Relaxed crystal structures

CoFe3O6 (R3), relaxed in r2SCAN+U:
{"group": "R3", "cell": {"a": 4.99, "c": 13.598}, "sites": [["Co", "3a", 0, 0, 0.354], ["Fe", "3a", 0, 0, 0.1499], ["Fe", "3a", 0, 0, 0.6589], ["Fe", "3a", 0, 0, 0.866], ["O", "9b", 0.3008, 0.0032, 0.2634], ["O", "9b", 0.6981, 0.0155, 0.76]]}

Tl3Fe5O10 (R3), relaxed in r2SCAN+U:
{"group": "R3", "cell": {"a": 5.287, "c": 28.544}, "sites": [["Fe", "3a", 0, 0, 0.9784], ["Fe", "3a", 0, 0, 0.8464], ["Fe", "3a", 0, 0, 0.3595], ["Fe", "3a", 0, 0, 0.7091], ["Fe", "3a", 0, 0, 0.1055], ["Tl", "3a", 0, 0, 0.4632], ["Tl", "3a", 0, 0, 0.2275], ["Tl", "3a", 0, 0, 0.5948], ["O", "3a", 0, 0, 0.9122], ["O", "9b", 0.354, 0.0133, -0.0042], ["O", "9b", 0.6576, -0.0157, 0.0725], ["O", "9b", 0.3094, 0.0378, 0.1564]]}
